Relaxed point defects in Nb2WB2 (P4/mbm)

Each is one defect in a periodic cell, named by the atoms that it adds and removes. Nearby atoms may have rearranged, and its site needn't be the most stable one. Unless it was free, the lattice is the bulk crystal's, which may come from another functional.

One interstitial O atom (B8Nb8OW4), relaxed in r2SCAN with the lattice free:
21
Lattice="0 0.0001 -6.7674 -6.1045 -0.0001 10.1511 0 6.1045 -10.1511" pbc="T T T"
B -0.669 3.777 -11.873
Nb -1.996 5.076 -10.152
B -0.669 3.777 -8.431
B -3.743 5.504 -8.431
Nb -1.068 1.997 -6.769
Nb -1.963 5.104 -6.769
W -3.069 3.103 -5.345
W -0.017 0.051 -5.077
B -3.743 5.504 -5.106
Nb -1.097 2.031 -3.385
O -3.069 3.103 -3.385
Nb -5.042 4.176 -3.385
W -0.017 0.051 -1.693
B -2.395 0.703 -1.664
B -5.47 2.429 -1.664
W -3.069 3.103 -1.425
Nb -4.176 1.102 -0.001
Nb -5.07 4.21 -0.001
B -2.395 0.703 1.662
B -5.47 2.429 1.662
Nb -4.142 1.131 3.383
